Relaxed crystal structures

AgTaKr2Cl6 (Fm-3m), relaxed in r2SCAN:
{"group": "Fm-3m", "cell": {"a": 10.345}, "sites": [["Kr", "8c", 0.25, 0.25, 0.25], ["Ag", "4a", 0, 0, 0], ["Ta", "4b", 0.5, 0.5, 0.5], ["Cl", "24e", 0.2715, 0, 0]]}

AgSbKr2Cl6 (Fm-3m), relaxed in r2SCAN:
{"group": "Fm-3m", "cell": {"a": 10.352}, "sites": [["Kr", "8c", 0.25, 0.25, 0.25], ["Ag", "4a", 0, 0, 0], ["Sb", "4b", 0.5, 0.5, 0.5], ["Cl", "24e", 0.2665, 0, 0]]}

Ar2AgBiF6 (Fm-3m), relaxed in r2SCAN:
{"group": "Fm-3m", "cell": {"a": 8.839}, "sites": [["Ar", "8c", 0.25, 0.25, 0.25], ["Ag", "4a", 0, 0, 0], ["Bi", "4b", 0.5, 0.5, 0.5], ["F", "24e", 0.2685, 0, 0]]}

Ar2AgVF6 (Fm-3m), relaxed in r2SCAN:
{"group": "Fm-3m", "cell": {"a": 8.631}, "sites": [["Ar", "8c", 0.25, 0.25, 0.25], ["Ag", "4a", 0, 0, 0], ["V", "4b", 0.5, 0.5, 0.5], ["F", "24e", 0.2927, 0, 0]]}
